Relaxed point defects in Hf2B3 (Cmcm)

Each is one defect in a periodic cell, named by the atoms that it adds and removes. Nearby atoms may have rearranged, and its site needn't be the most stable one. Unless it was free, the lattice is the bulk crystal's, which may come from another functional.

One interstitial O atom (B54Hf36O), relaxed in r2SCAN with the lattice free:
91
Lattice="0 0 -9.5136 5.2224 10.1312 0 20.8896 20.2625 0" pbc="T T T"
B 1.664 3.133 -8.726
O 3.483 5.16 -8.726
Hf 5.282 6.073 -8.726
B 6.982 7.869 -8.726
B 6.968 9.683 -8.726
Hf 8.706 11.495 -8.726
B 10.525 13.264 -8.726
Hf 13.928 16.177 -8.726
B 15.652 18 -8.726
B 15.666 19.814 -8.726
B 19.151 19.828 -8.726
Hf 17.417 21.626 -8.726
Hf 20.884 21.626 -8.726
B 19.151 23.501 -8.726
Hf 22.575 26.336 -8.726
B 24.373 28.161 -8.726
B 1.729 2.272 -7.138
Hf 3.483 4.041 -7.097
B 6.974 6.918 -7.132
Hf 5.228 8.78 -7.137
Hf 8.706 8.775 -7.136
B 6.962 10.583 -7.133
B 10.45 10.583 -7.133
B 10.46 12.403 -7.138
Hf 12.179 14.231 -7.15
B 15.66 17.05 -7.132
Hf 17.406 18.912 -7.137
B 19.151 20.736 -7.134
B 19.151 22.568 -7.14
Hf 20.899 24.362 -7.15
B 24.373 27.302 -7.077
Hf 5.211 6.05 -5.569
B 6.963 7.844 -5.551
B 6.964 9.678 -5.552
Hf 8.706 11.495 -5.551
Hf 13.928 16.173 -5.556
B 15.671 17.975 -5.551
B 15.67 19.81 -5.552
Hf 17.412 21.645 -5.553
Hf 20.89 21.645 -5.553
B 19.151 23.514 -5.552
Hf 22.645 26.313 -5.569
B 1.732 3.228 -5.544
B 10.457 13.359 -5.544
B 19.151 19.834 -5.541
B 24.373 28.154 -5.535
B 1.74 2.291 -3.969
Hf 3.483 4.094 -3.969
B 6.963 6.899 -3.97
Hf 5.228 8.78 -3.97
Hf 8.706 8.764 -3.97
B 6.962 10.592 -3.97
B 10.45 10.592 -3.97
B 10.45 12.423 -3.97
Hf 12.184 14.238 -3.97
B 15.671 17.031 -3.97
Hf 17.406 18.911 -3.97
B 19.151 20.745 -3.97
B 19.151 22.573 -3.97
Hf 20.894 24.369 -3.97
B 24.373 27.176 -3.97
B 1.732 3.228 -2.395
Hf 5.211 6.05 -2.37
B 6.963 7.844 -2.388
B 6.964 9.678 -2.387
Hf 8.706 11.495 -2.388
B 10.457 13.359 -2.395
Hf 13.928 16.173 -2.383
B 15.671 17.975 -2.388
B 15.67 19.81 -2.387
B 19.151 19.834 -2.398
Hf 17.412 21.645 -2.386
Hf 20.89 21.645 -2.386
B 19.151 23.514 -2.387
Hf 22.645 26.313 -2.37
B 24.373 28.154 -2.405
B 24.373 27.302 -0.862
B 1.729 2.272 -0.801
Hf 3.483 4.041 -0.842
B 6.974 6.919 -0.807
Hf 5.228 8.78 -0.802
Hf 8.706 8.775 -0.803
B 6.962 10.583 -0.806
B 10.45 10.583 -0.806
B 10.46 12.403 -0.801
Hf 12.179 14.231 -0.789
B 15.66 17.05 -0.807
Hf 17.406 18.912 -0.802
B 19.151 20.736 -0.805
B 19.151 22.568 -0.799
Hf 20.899 24.362 -0.789

One interstitial C atom (B54CHf36), relaxed in r2SCAN with the lattice free:
91
Lattice="0 0 -9.4907 5.2079 10.1704 0 20.8316 20.3408 -0.0001" pbc="T T T"
B 1.754 3.177 -8.71
Hf 5.224 6.049 -8.701
B 6.964 7.856 -8.712
B 6.962 9.693 -8.712
Hf 8.701 11.542 -8.717
B 10.432 13.417 -8.71
Hf 13.949 16.253 -8.68
B 15.64 18.152 -8.742
B 15.64 19.925 -8.725
B 19.11 19.863 -8.712
Hf 17.371 21.713 -8.717
Hf 20.848 21.655 -8.726
B 19.11 23.518 -8.71
Hf 22.538 26.423 -8.68
B 24.315 28.197 -8.712
B 1.797 2.226 -7.125
Hf 3.485 4.085 -7.125
B 6.98 6.92 -7.125
Hf 5.224 8.77 -7.125
Hf 8.67 8.849 -7.125
B 6.958 10.599 -7.125
B 10.432 10.649 -7.125
B 10.432 12.477 -7.125
Hf 12.17 14.255 -7.125
C 15.64 15.953 -7.125
B 15.64 17.423 -7.125
Hf 17.401 19.019 -7.125
B 19.113 20.77 -7.125
B 19.066 22.567 -7.125
Hf 20.848 24.163 -7.125
B 24.3 27.261 -7.125
Hf 13.949 16.253 -5.571
Hf 22.538 26.423 -5.571
B 1.754 3.177 -5.54
Hf 5.224 6.049 -5.549
B 6.964 7.856 -5.538
B 6.962 9.693 -5.538
Hf 8.701 11.542 -5.534
B 10.432 13.417 -5.54
B 15.64 18.152 -5.508
B 15.64 19.925 -5.525
B 19.11 19.863 -5.538
Hf 17.371 21.713 -5.534
Hf 20.848 21.655 -5.524
B 19.11 23.518 -5.54
B 24.315 28.197 -5.538
B 1.755 2.274 -3.957
Hf 3.476 4.107 -3.966
B 6.97 6.914 -3.964
Hf 5.224 8.776 -3.962
Hf 8.69 8.8 -3.953
B 6.963 10.609 -3.954
B 10.432 10.643 -3.953
B 10.432 12.479 -3.955
Hf 12.179 14.277 -3.966
B 15.64 17.13 -3.974
Hf 17.382 18.97 -3.953
B 19.109 20.78 -3.954
B 19.109 22.615 -3.957
B 24.309 27.254 -3.964
Hf 20.848 24.411 -3.944
B 1.744 3.224 -2.38
Hf 5.224 6.047 -2.38
B 6.964 7.853 -2.38
B 6.961 9.696 -2.38
Hf 8.695 11.546 -2.38
B 10.432 13.423 -2.38
Hf 13.914 16.222 -2.38
B 15.64 18.04 -2.38
B 15.64 19.889 -2.38
B 19.11 19.866 -2.38
Hf 17.376 21.717 -2.38
Hf 20.848 21.692 -2.38
B 19.119 23.565 -2.38
Hf 22.574 26.392 -2.38
B 24.315 28.193 -2.38
B 1.755 2.274 -0.802
Hf 3.476 4.107 -0.794
B 6.97 6.914 -0.796
Hf 5.224 8.776 -0.798
Hf 8.69 8.8 -0.806
B 6.963 10.609 -0.805
B 10.432 10.643 -0.806
B 10.432 12.479 -0.805
Hf 12.179 14.277 -0.794
B 15.64 17.13 -0.786
Hf 17.382 18.97 -0.806
B 19.109 20.78 -0.805
B 19.109 22.615 -0.802
Hf 20.848 24.411 -0.816
B 24.309 27.255 -0.796

One interstitial F atom (B54FHf36), relaxed in r2SCAN with the lattice free:
91
Lattice="0 0 -9.5152 5.2223 10.1293 0 20.8893 20.2585 0" pbc="T T T"
B 1.689 3.154 -8.728
F 3.484 5.179 -8.728
Hf 5.334 6.097 -8.728
B 6.987 7.878 -8.728
B 6.972 9.688 -8.728
Hf 8.706 11.503 -8.728
B 10.501 13.283 -8.728
Hf 13.928 16.179 -8.728
B 15.648 18.007 -8.728
B 15.663 19.817 -8.728
B 19.151 19.825 -8.728
Hf 17.414 21.631 -8.728
Hf 20.887 21.631 -8.728
B 19.151 23.502 -8.728
Hf 22.523 26.355 -8.728
B 24.373 28.141 -8.728
B 1.731 2.272 -7.137
Hf 3.484 4.021 -7.059
B 6.978 6.923 -7.132
Hf 5.23 8.786 -7.138
Hf 8.706 8.778 -7.134
B 6.963 10.587 -7.134
B 10.45 10.587 -7.134
B 10.459 12.402 -7.137
Hf 12.18 14.233 -7.15
B 15.657 17.053 -7.132
Hf 17.405 18.915 -7.138
B 19.151 20.734 -7.137
B 19.151 22.567 -7.142
Hf 20.899 24.362 -7.15
B 24.373 27.288 -7.088
Hf 5.21 6.05 -5.571
B 6.964 7.847 -5.552
B 6.963 9.679 -5.552
Hf 13.928 16.172 -5.553
B 15.671 17.976 -5.552
B 15.672 19.808 -5.552
Hf 17.413 21.642 -5.554
Hf 20.888 21.642 -5.554
B 19.151 23.513 -5.553
Hf 22.647 26.309 -5.571
B 1.738 3.227 -5.545
Hf 8.706 11.491 -5.55
B 10.452 13.356 -5.545
B 19.151 19.831 -5.545
B 24.373 28.145 -5.541
B 1.737 2.291 -3.97
Hf 3.484 4.092 -3.97
B 6.965 6.9 -3.97
Hf 5.228 8.777 -3.97
Hf 8.706 8.764 -3.97
B 6.961 10.591 -3.97
B 10.452 10.591 -3.97
B 10.453 12.42 -3.97
Hf 12.184 14.239 -3.97
B 15.67 17.029 -3.97
Hf 17.407 18.906 -3.97
B 19.151 20.74 -3.97
B 19.151 22.571 -3.97
Hf 20.895 24.368 -3.97
B 24.373 27.169 -3.97
B 1.738 3.227 -2.395
Hf 5.21 6.05 -2.369
B 6.964 7.847 -2.388
B 6.963 9.679 -2.389
Hf 8.706 11.491 -2.391
B 10.452 13.356 -2.396
Hf 13.928 16.172 -2.388
B 15.671 17.976 -2.388
B 15.672 19.808 -2.389
B 19.151 19.831 -2.396
Hf 17.413 21.642 -2.387
Hf 20.888 21.642 -2.387
B 19.151 23.513 -2.388
Hf 22.647 26.309 -2.369
B 24.373 28.145 -2.399
Hf 3.484 4.021 -0.882
B 24.373 27.288 -0.852
B 1.731 2.273 -0.804
B 6.978 6.923 -0.808
Hf 5.23 8.786 -0.803
Hf 8.706 8.778 -0.806
B 6.963 10.587 -0.807
B 10.45 10.587 -0.807
B 10.459 12.402 -0.804
Hf 12.18 14.233 -0.79
B 15.657 17.053 -0.808
Hf 17.405 18.915 -0.803
B 19.151 20.734 -0.804
B 19.151 22.567 -0.799
Hf 20.899 24.362 -0.79

One interstitial N atom (B54Hf36N), relaxed in r2SCAN with the lattice free:
91
Lattice="0 0 -9.4926 5.2084 10.1457 0 20.8337 20.2913 -0.0001" pbc="T T T"
B 1.734 3.189 -8.707
Hf 5.16 6.075 -8.682
B 6.937 7.839 -8.714
B 6.938 9.675 -8.713
Hf 8.676 11.468 -8.726
B 10.408 13.335 -8.707
Hf 13.884 16.185 -8.704
B 15.623 17.985 -8.714
B 15.621 19.821 -8.713
B 19.092 19.876 -8.723
Hf 17.359 21.667 -8.718
Hf 20.825 21.667 -8.718
B 19.092 23.537 -8.711
Hf 22.608 26.366 -8.682
B 24.301 28.249 -8.744
B 1.697 2.237 -7.127
Hf 3.467 3.861 -7.127
N 3.467 5.802 -7.127
B 6.918 6.9 -7.127
Hf 5.229 8.829 -7.127
Hf 8.676 8.752 -7.127
B 6.944 10.583 -7.127
B 10.407 10.583 -7.127
B 10.446 12.383 -7.127
Hf 12.148 14.231 -7.127
B 15.642 17.045 -7.127
Hf 17.33 18.974 -7.127
B 19.092 20.775 -7.127
B 19.092 22.598 -7.127
Hf 20.829 24.376 -7.127
B 24.301 27.518 -7.127
Hf 5.16 6.075 -5.571
Hf 22.608 26.366 -5.571
B 1.734 3.189 -5.546
B 6.937 7.839 -5.539
B 6.938 9.675 -5.54
Hf 8.676 11.468 -5.527
B 10.408 13.335 -5.546
Hf 13.884 16.185 -5.549
B 15.623 17.985 -5.539
B 15.621 19.821 -5.54
B 19.092 19.876 -5.53
Hf 17.359 21.667 -5.535
Hf 20.825 21.667 -5.535
B 19.092 23.537 -5.542
B 24.301 28.249 -5.51
B 1.729 2.28 -3.959
B 6.929 6.897 -3.964
Hf 5.211 8.782 -3.953
Hf 8.676 8.759 -3.962
B 6.937 10.592 -3.956
B 10.414 10.592 -3.956
B 10.414 12.426 -3.959
Hf 12.137 14.249 -3.968
B 15.63 17.042 -3.964
Hf 17.348 18.928 -3.953
B 19.092 20.765 -3.955
B 19.092 22.599 -3.957
Hf 20.84 24.394 -3.968
B 24.301 27.224 -3.974
Hf 3.467 4.066 -3.934
B 1.736 3.226 -2.38
Hf 5.198 6.042 -2.38
B 6.937 7.838 -2.38
B 6.939 9.679 -2.38
Hf 8.676 11.5 -2.38
B 10.407 13.372 -2.38
Hf 13.884 16.183 -2.38
B 15.623 17.984 -2.38
B 15.621 19.824 -2.38
B 19.092 19.842 -2.38
Hf 17.356 21.669 -2.38
Hf 20.828 21.669 -2.38
B 19.092 23.546 -2.38
Hf 22.569 26.333 -2.38
B 24.301 28.14 -2.38
B 1.729 2.28 -0.801
Hf 3.467 4.066 -0.826
B 6.929 6.897 -0.796
Hf 5.211 8.782 -0.808
Hf 8.676 8.759 -0.798
B 6.937 10.592 -0.804
B 10.414 10.592 -0.804
B 10.414 12.426 -0.801
Hf 12.137 14.249 -0.793
B 15.63 17.042 -0.796
Hf 17.348 18.928 -0.808
B 19.092 20.765 -0.806
B 19.092 22.599 -0.804
Hf 20.84 24.394 -0.793
B 24.301 27.224 -0.786

One interstitial S atom (B54Hf36S), relaxed in r2SCAN with the lattice free:
91
Lattice="0 0 -9.5008 5.219 10.2503 0 20.876 20.5006 -0.0001" pbc="T T T"
B 1.743 3.229 -8.728
Hf 5.21 6.143 -8.731
B 6.962 7.945 -8.741
B 6.962 9.789 -8.747
Hf 8.708 11.639 -8.748
B 10.446 13.526 -8.742
Hf 13.933 16.393 -8.732
B 15.654 18.241 -8.742
B 15.654 20.084 -8.747
B 19.146 20.084 -8.747
Hf 17.4 21.92 -8.738
Hf 20.873 21.89 -8.748
B 19.135 23.777 -8.742
Hf 22.619 26.687 -8.749
B 24.364 28.491 -8.742
B 1.743 2.189 -7.201
Hf 3.511 4.092 -7.189
B 6.962 7.012 -7.15
Hf 5.233 8.893 -7.165
Hf 8.691 8.893 -7.165
B 6.962 10.673 -7.175
B 10.439 10.752 -7.16
B 10.451 12.589 -7.158
B 15.653 17.368 -7.155
Hf 17.4 19.233 -7.184
B 19.142 21.003 -7.16
B 19.13 22.839 -7.158
Hf 20.851 24.593 -7.189
B 24.366 27.618 -7.155
Hf 12.181 14.42 -7.145
B 1.743 2.788 -5.567
Hf 5.219 6.167 -5.567
B 6.962 7.95 -5.567
B 6.962 9.78 -5.567
Hf 8.743 11.581 -5.567
B 10.438 13.523 -5.567
Hf 13.924 16.418 -5.567
B 15.585 18.316 -5.567
B 15.66 20.103 -5.567
B 19.14 20.103 -5.567
Hf 20.838 21.832 -5.567
Hf 17.4 21.93 -5.567
B 19.143 23.773 -5.567
S 22.619 25.002 -5.567
Hf 22.619 27.132 -5.567
B 24.434 28.566 -5.567
B 6.962 7.012 -3.983
Hf 5.233 8.893 -3.968
Hf 8.691 8.893 -3.968
B 6.962 10.673 -3.958
B 10.439 10.752 -3.974
B 10.451 12.589 -3.975
Hf 12.181 14.42 -3.989
B 15.653 17.368 -3.978
B 19.142 21.003 -3.974
B 19.13 22.839 -3.975
B 24.366 27.618 -3.978
B 1.743 2.189 -3.932
Hf 3.511 4.092 -3.944
Hf 17.4 19.233 -3.949
Hf 20.851 24.593 -3.944
B 1.743 3.229 -2.405
Hf 5.21 6.143 -2.402
B 6.962 7.945 -2.392
B 6.962 9.789 -2.387
Hf 8.708 11.639 -2.386
B 10.446 13.526 -2.391
Hf 13.933 16.393 -2.402
B 15.654 18.241 -2.391
B 15.654 20.084 -2.386
B 19.146 20.084 -2.386
Hf 17.4 21.92 -2.395
Hf 20.873 21.89 -2.386
B 19.135 23.777 -2.391
Hf 22.619 26.687 -2.384
B 24.364 28.491 -2.391
B 1.743 2.325 -0.816
Hf 3.476 4.161 -0.816
B 6.962 7.002 -0.816
Hf 5.223 8.887 -0.816
Hf 8.701 8.887 -0.816
B 6.962 10.716 -0.816
B 10.44 10.746 -0.816
B 10.442 12.597 -0.816
Hf 12.181 14.424 -0.816
B 15.672 17.291 -0.816
Hf 17.4 19.162 -0.816
B 19.141 20.996 -0.816
B 19.139 22.847 -0.816
Hf 20.886 24.661 -0.816
B 24.347 27.542 -0.816

One interstitial Ag atom (AgB54Hf36), relaxed in r2SCAN with the lattice free:
91
Lattice="0 -0.001 -9.549 5.2271 10.2594 0.001 20.9085 20.5187 0.002" pbc="T T T"
B 1.753 3.262 -8.719
B 6.976 7.956 -8.723
B 6.971 9.806 -8.722
Hf 8.714 11.636 -8.722
B 10.448 13.521 -8.718
Hf 13.941 16.386 -8.72
B 15.679 18.216 -8.722
B 15.684 20.065 -8.721
B 19.168 20.107 -8.699
Hf 17.429 21.928 -8.72
Hf 20.908 21.928 -8.72
B 19.168 23.807 -8.721
Hf 5.314 6.096 -8.612
Hf 22.568 26.614 -8.61
B 24.395 28.591 -8.557
B 1.741 2.299 -7.138
Hf 3.487 4.107 -7.09
B 6.988 7.044 -7.116
Hf 5.241 8.919 -7.126
Hf 8.714 8.892 -7.13
B 6.972 10.728 -7.14
B 10.456 10.728 -7.14
B 10.46 12.558 -7.137
Hf 12.195 14.402 -7.113
B 15.668 17.303 -7.115
Hf 17.414 19.179 -7.125
B 19.168 21.044 -7.132
B 19.168 22.867 -7.133
Hf 20.915 24.662 -7.112
B 24.395 27.642 -7.08
Hf 8.714 11.598 -5.556
B 19.168 20.145 -5.561
B 24.395 28.612 -5.569
B 1.736 3.18 -5.549
Hf 5.206 6.176 -5.535
B 6.987 7.97 -5.544
B 6.973 9.811 -5.546
B 10.465 13.439 -5.548
Hf 13.941 16.389 -5.534
B 15.668 18.229 -5.543
B 15.682 20.071 -5.545
Hf 17.43 21.921 -5.549
Hf 20.907 21.921 -5.549
B 19.168 23.804 -5.543
Hf 22.676 26.695 -5.533
B 1.687 2.247 -3.952
Hf 3.487 3.805 -3.96
B 3.487 5.828 -3.977
B 6.982 7.05 -3.966
Hf 8.714 8.888 -3.953
Hf 5.262 8.964 -3.962
B 10.514 12.506 -3.951
Hf 12.205 14.379 -3.964
B 15.673 17.309 -3.965
Hf 17.393 19.223 -3.961
B 19.168 21.041 -3.955
B 19.168 22.864 -3.952
Hf 20.904 24.639 -3.963
B 24.395 27.912 -3.996
B 6.969 10.712 -3.948
B 10.46 10.712 -3.948
Hf 5.3 6.102 -2.485
Hf 22.583 26.621 -2.483
B 24.395 28.675 -2.47
B 1.732 3.203 -2.353
B 6.976 7.958 -2.356
B 6.968 9.802 -2.353
B 10.469 13.462 -2.352
Hf 13.941 16.389 -2.369
B 15.68 18.217 -2.355
B 15.687 20.062 -2.352
B 19.168 20.145 -2.354
B 19.168 23.798 -2.356
Hf 8.714 11.597 -2.34
Hf 17.436 21.923 -2.349
Hf 20.9 21.923 -2.349
B 1.734 2.299 -0.76
Hf 3.487 4.032 -0.788
Ag 3.487 6.824 -0.764
B 6.963 7.007 -0.768
Hf 5.265 8.938 -0.762
Hf 8.714 8.883 -0.767
B 6.967 10.722 -0.758
B 10.461 10.722 -0.759
B 10.467 12.558 -0.759
Hf 12.2 14.407 -0.768
B 15.692 17.266 -0.767
Hf 17.391 19.197 -0.761
B 19.168 21.011 -0.755
B 19.168 22.858 -0.759
Hf 20.91 24.666 -0.767

One interstitial Mg atom (B54Hf36Mg), relaxed in r2SCAN with the lattice free:
91
Lattice="0 0.0021 -9.5456 5.2203 10.2588 -0.0023 20.881 20.5176 -0.0046" pbc="T T T"
B 1.745 3.252 -8.712
B 6.968 7.962 -8.719
B 6.958 9.806 -8.721
Hf 8.701 11.638 -8.72
B 10.437 13.51 -8.715
Hf 13.921 16.39 -8.725
B 15.655 18.221 -8.721
B 15.665 20.064 -8.723
B 19.142 20.106 -8.705
Hf 17.407 21.93 -8.723
Hf 20.877 21.93 -8.723
B 19.142 23.816 -8.727
Hf 5.299 6.108 -8.603
Hf 22.544 26.625 -8.607
B 24.362 28.578 -8.587
B 1.735 2.301 -7.134
Hf 3.481 4.12 -7.116
B 6.976 7.049 -7.118
Hf 5.229 8.924 -7.124
Hf 8.701 8.897 -7.131
B 6.959 10.73 -7.14
B 10.443 10.73 -7.14
B 10.447 12.56 -7.136
Hf 12.175 14.408 -7.115
B 15.646 17.308 -7.12
Hf 17.394 19.183 -7.126
B 19.142 21.046 -7.135
B 19.142 22.87 -7.137
Hf 20.888 24.667 -7.117
B 24.362 27.629 -7.098
Hf 8.701 11.606 -5.56
B 19.142 20.149 -5.566
Hf 17.408 21.926 -5.554
Hf 20.875 21.926 -5.554
B 24.362 28.617 -5.578
B 1.735 3.191 -5.546
Hf 5.194 6.181 -5.532
B 6.973 7.972 -5.544
B 6.959 9.815 -5.547
B 10.447 13.45 -5.548
Hf 13.921 16.39 -5.535
B 15.65 18.23 -5.547
B 15.664 20.074 -5.549
B 19.142 23.807 -5.547
Hf 22.649 26.698 -5.536
Hf 3.481 3.814 -3.951
B 3.481 5.835 -3.972
B 6.969 7.055 -3.963
Hf 8.701 8.892 -3.953
Hf 5.249 8.971 -3.967
B 10.497 12.509 -3.95
Hf 12.184 14.386 -3.964
B 15.654 17.314 -3.965
Hf 17.373 19.23 -3.969
B 19.142 21.047 -3.962
B 19.142 22.867 -3.958
Hf 20.879 24.644 -3.966
B 24.362 27.915 -4.001
B 1.685 2.251 -3.948
B 6.958 10.716 -3.95
B 10.445 10.716 -3.95
Hf 5.289 6.124 -2.489
Hf 22.554 26.642 -2.494
B 24.362 28.666 -2.461
B 1.728 3.196 -2.354
B 6.969 7.966 -2.359
B 6.956 9.802 -2.356
B 10.454 13.455 -2.356
Hf 13.921 16.393 -2.37
B 15.654 18.225 -2.362
B 15.666 20.06 -2.358
B 19.142 20.145 -2.361
Hf 17.414 21.923 -2.354
Hf 20.87 21.923 -2.354
B 19.142 23.805 -2.359
Hf 8.701 11.6 -2.341
B 1.724 2.291 -0.76
Hf 3.481 4.014 -0.763
Mg 3.481 6.774 -0.764
B 6.939 7.015 -0.77
Hf 5.239 8.926 -0.765
Hf 8.701 8.885 -0.769
B 6.949 10.715 -0.761
B 10.453 10.715 -0.761
B 10.458 12.549 -0.762
Hf 12.173 14.41 -0.772
B 15.683 17.274 -0.772
Hf 17.384 19.185 -0.767
B 19.142 21.016 -0.762
B 19.142 22.859 -0.764
Hf 20.89 24.669 -0.774

One interstitial Co atom (B54CoHf36), relaxed in r2SCAN with the lattice free:
91
Lattice="0 0 -9.512 5.2696 10.1128 0 21.0783 20.2256 0" pbc="T T T"
B 10.592 13.256 -8.759
B 19.28 23.369 -8.759
B 22.84 23.645 -8.775
Hf 5.31 6.041 -8.745
B 7.031 7.811 -8.735
B 7.031 9.62 -8.731
Hf 8.821 11.445 -8.736
Hf 14.022 16.154 -8.745
B 15.804 17.913 -8.729
B 15.814 19.729 -8.728
B 19.327 19.729 -8.728
Hf 17.571 21.533 -8.734
Hf 21.05 21.558 -8.736
Hf 22.84 26.226 -8.682
B 24.607 28.026 -8.729
Co 1.762 2.331 -7.139
Hf 3.867 4.087 -7.139
B 7.031 6.876 -7.139
Hf 5.277 8.719 -7.139
Hf 8.785 8.719 -7.139
B 7.031 10.477 -7.139
B 10.551 10.521 -7.139
B 10.606 12.315 -7.139
Hf 12.301 14.163 -7.139
B 15.771 16.997 -7.139
Hf 17.571 18.809 -7.139
B 19.321 20.633 -7.139
B 19.266 22.428 -7.139
Hf 20.735 24.312 -7.139
B 22.84 24.459 -7.139
B 24.64 27.109 -7.139
Hf 22.84 26.226 -5.596
Hf 5.31 6.041 -5.532
B 7.031 7.811 -5.542
B 7.031 9.62 -5.546
Hf 8.821 11.445 -5.541
B 10.592 13.256 -5.518
Hf 14.022 16.154 -5.532
B 15.804 17.913 -5.549
B 15.814 19.729 -5.549
B 19.327 19.729 -5.549
Hf 17.571 21.533 -5.544
Hf 21.05 21.558 -5.541
B 19.28 23.369 -5.518
B 22.84 23.645 -5.503
B 24.607 28.026 -5.549
B 1.762 2.317 -3.969
Hf 3.54 4.069 -3.956
B 7.031 6.862 -3.955
Hf 5.277 8.726 -3.958
Hf 8.786 8.726 -3.958
B 10.543 10.534 -3.962
B 7.031 10.566 -3.98
B 10.563 12.363 -3.953
Hf 12.301 14.173 -3.956
B 15.809 16.964 -3.969
Hf 17.571 18.812 -3.97
B 19.329 20.647 -3.962
B 19.309 22.476 -3.953
Hf 21.062 24.295 -3.956
B 24.602 27.077 -3.969
B 1.762 3.213 -2.383
Hf 5.276 6.01 -2.383
B 7.031 7.812 -2.383
B 7.031 9.656 -2.383
Hf 8.786 11.465 -2.383
B 10.559 13.311 -2.383
Hf 14.056 16.122 -2.383
B 15.813 17.907 -2.383
B 15.818 19.734 -2.383
B 19.323 19.734 -2.383
Hf 17.571 21.552 -2.383
Hf 21.085 21.577 -2.383
B 19.313 23.424 -2.383
Hf 22.84 26.241 -2.383
B 24.598 28.02 -2.383
B 1.762 2.317 -0.796
Hf 3.54 4.069 -0.81
B 7.031 6.862 -0.81
Hf 5.277 8.726 -0.807
Hf 8.786 8.726 -0.807
B 10.543 10.534 -0.804
B 7.031 10.566 -0.785
B 10.563 12.363 -0.812
Hf 12.301 14.173 -0.81
B 15.809 16.964 -0.796
Hf 17.571 18.812 -0.796
B 19.329 20.647 -0.804
B 19.309 22.476 -0.812
Hf 21.062 24.295 -0.81
B 24.602 27.077 -0.796

One interstitial Al atom (AlB54Hf36), relaxed in r2SCAN with the lattice free:
91
Lattice="0 0.0085 -9.5355 5.2716 10.1137 -0.009 21.0864 20.2273 -0.018" pbc="T T T"
Hf 5.377 6.021 -8.855
Hf 22.741 26.248 -8.873
B 24.602 28.131 -8.925
B 1.756 3.246 -8.77
B 7.058 7.863 -8.795
B 7.038 9.688 -8.789
Hf 8.787 11.516 -8.781
B 10.546 13.36 -8.779
Hf 14.059 16.155 -8.795
B 15.788 17.977 -8.804
B 15.808 19.801 -8.798
B 19.33 19.79 -8.807
Hf 17.574 21.604 -8.796
Hf 21.086 21.604 -8.796
B 19.33 23.448 -8.798
B 1.744 2.3 -7.181
Al 3.516 6.693 -7.203
B 7.08 6.96 -7.229
Hf 5.312 8.783 -7.197
Hf 8.787 8.798 -7.201
B 7.031 10.595 -7.194
B 10.543 10.595 -7.194
B 10.559 12.414 -7.19
Hf 12.337 14.169 -7.214
B 15.766 17.074 -7.238
Hf 17.534 18.897 -7.206
B 19.33 20.668 -7.202
B 19.33 22.495 -7.198
Hf 21.053 24.282 -7.223
Hf 3.516 4.069 -7.105
B 1.712 3.215 -5.583
Hf 5.629 6.012 -5.576
B 7.091 7.901 -5.602
B 7.047 9.691 -5.599
Hf 8.787 11.51 -5.597
B 10.591 13.329 -5.592
Hf 14.059 16.163 -5.609
B 15.755 18.014 -5.611
B 15.799 19.804 -5.608
B 19.33 19.771 -5.595
Hf 17.577 21.591 -5.607
Hf 21.084 21.591 -5.607
B 19.33 23.431 -5.612
Hf 22.488 26.239 -5.594
B 24.602 28.058 -5.488
B 3.516 5.893 -5.317
B 1.74 2.295 -3.997
Hf 3.516 4.066 -3.992
B 7.082 6.959 -3.973
Hf 5.304 8.773 -3.993
Hf 8.787 8.798 -4.003
B 7.034 10.595 -4.006
B 10.541 10.595 -4.006
B 10.563 12.409 -4.006
Hf 12.339 14.17 -3.991
B 15.764 17.072 -3.982
Hf 17.542 18.887 -4.002
B 19.33 20.68 -4.011
B 19.33 22.499 -4.019
Hf 21.05 24.284 -4
B 24.602 27.148 -3.968
B 1.752 3.241 -2.408
Hf 5.298 6.036 -2.414
B 7.056 7.855 -2.415
B 7.036 9.684 -2.417
Hf 8.787 11.512 -2.419
B 10.551 13.355 -2.417
Hf 14.059 16.149 -2.427
B 15.789 17.969 -2.424
B 15.81 19.798 -2.426
B 19.33 19.773 -2.439
Hf 17.574 21.6 -2.428
Hf 21.087 21.6 -2.428
B 19.33 23.446 -2.428
Hf 22.82 26.263 -2.432
B 24.602 28.041 -2.433
B 15.79 17.029 -0.857
Hf 17.558 18.878 -0.854
B 19.33 20.694 -0.852
Hf 21.078 24.31 -0.855
B 24.602 27.126 -0.868
B 1.756 2.301 -0.82
Hf 3.516 4.1 -0.822
B 7.056 6.916 -0.848
Hf 5.288 8.765 -0.845
Hf 8.787 8.777 -0.837
B 7.037 10.592 -0.834
B 10.538 10.592 -0.834
B 10.547 12.415 -0.829
Hf 12.311 14.197 -0.846
B 19.33 22.51 -0.848
